Relaxed surfaces of Cu3GeSe4 (I-42m)

Miller indices refer to the conventional cell with roughly a = 5.6 Å, c = 11.2 Å. A slab's termination, or an adsorbate's site, needn't be the most stable one. Unless it was free, the lattice is the bulk crystal's, which may come from another functional.

A (001) slab with CO added as an adsorbate (1 C, 6 Cu, 2 Ge, 1 O and 8 Se atoms), relaxed in RPBE with the first 11 atoms held:
18
Lattice="5.6478 0 0 0 5.6478 0 0 0 25.505" pbc="T T F"
Cu 0 2.824 7.076
Se 4.009 1.277 7.188
Se 1.639 4.371 7.188
Cu 0 0 8.539
Ge 2.824 2.824 8.656
Se 1.368 1.403 10.111
Se 4.28 4.245 10.111
Cu 2.824 0 11.465
Cu 0 2.824 11.54
Se 4.192 1.421 12.894
Se 1.456 4.227 12.894
Ge 0.007 0.018 14.32
Cu 2.864 2.851 14.434
Se 1.368 1.429 15.746
Se 4.417 4.171 15.785
Cu 2.553 5.258 16.771
C 1.982 4.663 18.422
O 1.617 4.321 19.457

A (001) slab with CO2H added as an adsorbate (1 C, 6 Cu, 2 Ge, 1 H, 2 O and 8 Se atoms), relaxed in RPBE with the first 11 atoms held:
20
Lattice="5.6478 0 0 0 5.6478 0 0 0 25.505" pbc="T T F"
Cu 0 2.824 7.076
Se 4.009 1.277 7.188
Se 1.639 4.371 7.188
Cu 0 0 8.539
Ge 2.824 2.824 8.656
Se 1.368 1.403 10.111
Se 4.28 4.245 10.111
Cu 2.824 0 11.465
Cu 0 2.824 11.54
Se 4.192 1.421 12.894
Se 1.456 4.227 12.894
Cu 2.533 2.503 14.237
Ge 5.635 0.004 14.381
Cu 2.529 4.934 15.146
Se 1.376 1.222 15.936
Se 4.51 3.972 15.936
H 5.623 0.345 17.61
C 4.304 4.614 17.92
O 5.032 5.645 18.327
O 3.54 3.976 18.585

A (001) slab (6 Cu, 2 Ge and 8 Se atoms), relaxed in RPBE with the first 11 atoms held:
16
Lattice="5.6478 0 0 0 5.6478 0 0 0 25.505" pbc="T T F"
Cu 0 2.824 7.076
Se 4.009 1.277 7.188
Se 1.639 4.371 7.188
Cu 0 0 8.539
Ge 2.824 2.824 8.656
Se 1.368 1.403 10.111
Se 4.28 4.245 10.111
Cu 2.824 0 11.465
Cu 0 2.824 11.54
Se 4.192 1.421 12.894
Se 1.456 4.227 12.894
Ge 0.001 0.002 14.346
Cu 2.823 2.832 14.468
Se 1.192 1.542 15.815
Se 4.471 4.097 15.812
Cu 2.823 5.634 15.931

A (001) slab with H added as an adsorbate (6 Cu, 2 Ge, 1 H and 8 Se atoms), relaxed in RPBE with the first 11 atoms held:
17
Lattice="5.6478 0 0 0 5.6478 0 0 0 25.505" pbc="T T F"
Cu 0 2.824 7.076
Se 4.009 1.277 7.188
Se 1.639 4.371 7.188
Cu 0 0 8.539
Ge 2.824 2.824 8.656
Se 1.368 1.403 10.111
Se 4.28 4.245 10.111
Cu 2.824 0 11.465
Cu 0 2.824 11.54
Se 4.192 1.421 12.894
Se 1.456 4.227 12.894
Cu 2.426 2.408 14.178
Ge 5.64 0.007 14.375
Cu 2.474 4.864 15.17
Se 1.362 1.205 15.944
Se 4.509 4.043 16.01
H 4.641 5.046 17.106

A (001) slab with H added as an adsorbate (6 Cu, 2 Ge, 1 H and 8 Se atoms), relaxed in RPBE with the first 11 atoms held:
17
Lattice="5.6478 0 0 0 5.6478 0 0 0 25.505" pbc="T T F"
Cu 0 2.824 7.076
Se 4.009 1.277 7.188
Se 1.639 4.371 7.188
Cu 0 0 8.539
Ge 2.824 2.824 8.656
Se 1.368 1.403 10.111
Se 4.28 4.245 10.111
Cu 2.824 0 11.465
Cu 0 2.824 11.54
Se 4.192 1.421 12.894
Se 1.456 4.227 12.894
Ge 0.032 0.005 14.311
Cu 2.875 2.849 14.532
H 2.053 3.882 15.414
Se 1.339 1.321 15.893
Se 4.733 4.007 15.875
Cu 2.813 5.213 16.005

A (001) slab with OH added as an adsorbate (6 Cu, 2 Ge, 1 H, 1 O and 8 Se atoms), relaxed in RPBE with the first 11 atoms held:
18
Lattice="5.6478 0 0 0 5.6478 0 0 0 25.505" pbc="T T F"
Cu 0 2.824 7.076
Se 4.009 1.277 7.188
Se 1.639 4.371 7.188
Cu 0 0 8.539
Ge 2.824 2.824 8.656
Se 1.368 1.403 10.111
Se 4.28 4.245 10.111
Cu 2.824 0 11.465
Cu 0 2.824 11.54
Se 4.192 1.421 12.894
Se 1.456 4.227 12.894
Cu 2.421 2.383 14.196
Ge 5.58 5.597 14.366
Cu 2.532 4.855 15.135
Se 1.336 1.116 15.935
Se 4.462 3.894 15.93
O 4.611 4.736 17.594
H 5.513 4.521 17.901

A (001) slab with O added as an adsorbate (6 Cu, 2 Ge, 1 O and 8 Se atoms), relaxed in RPBE with the first 11 atoms held:
17
Lattice="5.6478 0 0 0 5.6478 0 0 0 25.505" pbc="T T F"
Cu 0 2.824 7.076
Se 4.009 1.277 7.188
Se 1.639 4.371 7.188
Cu 0 0 8.539
Ge 2.824 2.824 8.656
Se 1.368 1.403 10.111
Se 4.28 4.245 10.111
Cu 2.824 0 11.465
Cu 0 2.824 11.54
Se 4.192 1.421 12.894
Se 1.456 4.227 12.894
Ge 0.111 0.088 14.359
Cu 2.76 2.762 14.38
O 5.338 4.632 15.785
Se 1.23 1.594 15.873
Se 3.877 3.619 16.332
Cu 2.341 5.285 16.274

A (001) slab with O added as an adsorbate (6 Cu, 2 Ge, 1 O and 8 Se atoms), relaxed in RPBE with the first 11 atoms held:
17
Lattice="5.6478 0 0 0 5.6478 0 0 0 25.505" pbc="T T F"
Cu 0 2.824 7.076
Se 4.009 1.277 7.188
Se 1.639 4.371 7.188
Cu 0 0 8.539
Ge 2.824 2.824 8.656
Se 1.368 1.403 10.111
Se 4.28 4.245 10.111
Cu 2.824 0 11.465
Cu 0 2.824 11.54
Se 4.192 1.421 12.894
Se 1.456 4.227 12.894
Ge 5.633 5.618 14.314
Cu 2.742 2.739 14.389
Se 4.471 3.835 15.742
Se 1.124 1.525 15.804
Cu 2.503 0.074 16.795
O 3.878 4.58 17.237

A (101) slab (18 Cu, 6 Ge and 24 Se atoms), relaxed in r2SCAN+rVV10 with the first 22 atoms held:
48
Lattice="6.7517 0 0 -2.2982 10.0221 0 0 0 28.8771" pbc="T T F"
Se 0.027 1.476 11.388
Se 2.254 6.487 11.388
Cu 4.525 0.99 11.982
Cu 0 6.001 11.982
Se 3.375 2.988 12.576
Se -1.15 7.999 12.576
Cu 1.149 2.49 13.21
Cu 3.376 7.501 13.21
Se 0.045 4.492 13.825
Se 2.272 9.504 13.825
Ge 4.525 3.99 14.439
Ge 0 9.001 14.439
Se 1.148 1.002 15.053
Se 3.375 6.013 15.053
Cu 5.674 0.479 15.667
Cu 1.149 5.49 15.667
Se 4.552 2.465 16.301
Se 0.027 7.476 16.301
Cu 2.298 1.979 16.895
Cu 4.525 6.99 16.895
Se 1.148 3.978 17.489
Se 3.375 8.989 17.489
Se 5.638 2.46 7.508
Se 1.204 6.973 7.562
Cu 6.136 0.365 8.093
Cu -0.735 6.653 8.68
Cu 3.803 1.712 8.758
Se 2.272 3.517 8.788
Se 4.428 8.369 8.884
Ge 2.132 7.911 9.45
Ge 0.068 3.045 9.504
Se 5.569 4.993 10.231
Se 1.034 9.972 10.178
Cu 3.287 4.445 10.681
Cu -1.24 9.484 10.688
Cu 5.693 3.402 18.179
Cu 1.2 8.355 18.227
Se 2.425 0.417 18.655
Se 4.483 5.407 18.687
Ge 0.117 0.049 19.348
Ge 2.236 4.85 19.439
Se 0.974 6.815 20.041
Cu 3.48 1.914 20.102
Se 5.787 2.028 20.068
Cu -1.449 6.933 20.187
Cu 2.853 7.86 20.715
Se 2.214 3.424 21.248
Se -1.985 8.833 21.384

A (323) slab (24 Cu, 8 Ge and 32 Se atoms), relaxed in r2SCAN+rVV10 with the first 24 atoms held:
64
Lattice="10.2822 0 0 -4.4804 11.4979 0 0 0 25.2166" pbc="T T F"
Se 2.157 5.455 10.579
Cu 1.462 3.185 10.766
Se -1.491 6.657 10.965
Cu 8.065 4.409 11.117
Se 5.106 7.922 11.287
Ge 4.387 5.632 11.469
Se 1.445 9.098 11.639
Cu 0.708 6.856 11.82
Se -2.276 10.349 11.985
Cu -2.971 8.079 12.172
Se 8.838 0.054 12.371
Cu 3.632 9.303 12.523
Se 5.153 1.318 12.693
Ge -0.047 10.526 12.875
Se 1.492 2.495 13.045
Cu 0.755 0.252 13.226
Se 8.053 3.745 13.39
Cu 7.358 1.476 13.578
Se 4.404 4.948 13.776
Cu 3.679 2.699 13.929
Se 0.719 6.212 14.099
Ge 0 3.923 14.281
Se 7.341 7.389 14.451
Cu 6.603 5.146 14.632
Se 3.808 4.713 7.004
Se -0.033 6.118 7.246
Se 6.683 7.285 7.6
Ge 2.279 3.062 7.674
Cu 2.16 6.021 8.22
Cu 0.22 4.097 8.298
Cu 5.613 5.381 8.331
Se 2.921 8.248 8.306
Se -0.737 9.653 8.412
Ge -1.468 7.411 8.66
Se 5.857 10.778 8.747
Se 6.678 0.505 9.018
Cu 5.126 8.509 8.963
Cu 1.467 9.721 9.318
Se 3.03 1.755 9.601
Cu -2.247 10.997 9.663
Ge 8.818 0.568 10.01
Se -0.797 2.908 9.982
Se 5.871 4.149 10.277
Cu 5.266 1.838 10.36
Se 3.669 8.529 14.8
Cu 2.956 6.223 15.209
Se -0.023 9.735 15.18
Cu -0.826 7.404 15.549
Cu 2.244 10.196 15.495
Se -3.743 11.1 15.582
Ge 5.883 8.78 15.682
Cu -1.47 11.429 15.841
Se 7.376 0.862 15.88
Se 3.709 2.093 16.245
Cu 9.614 1.343 16.253
Se 0.156 3.495 16.645
Cu 2.659 4.09 16.81
Se 6.61 4.36 16.898
Cu -1.44 5.201 17.041
Cu 4.832 5.799 17.294
Ge 5.892 2.083 17.433
Se 2.617 6.239 17.552
Se -1.65 7.36 17.82
Se 6.208 7.777 17.87
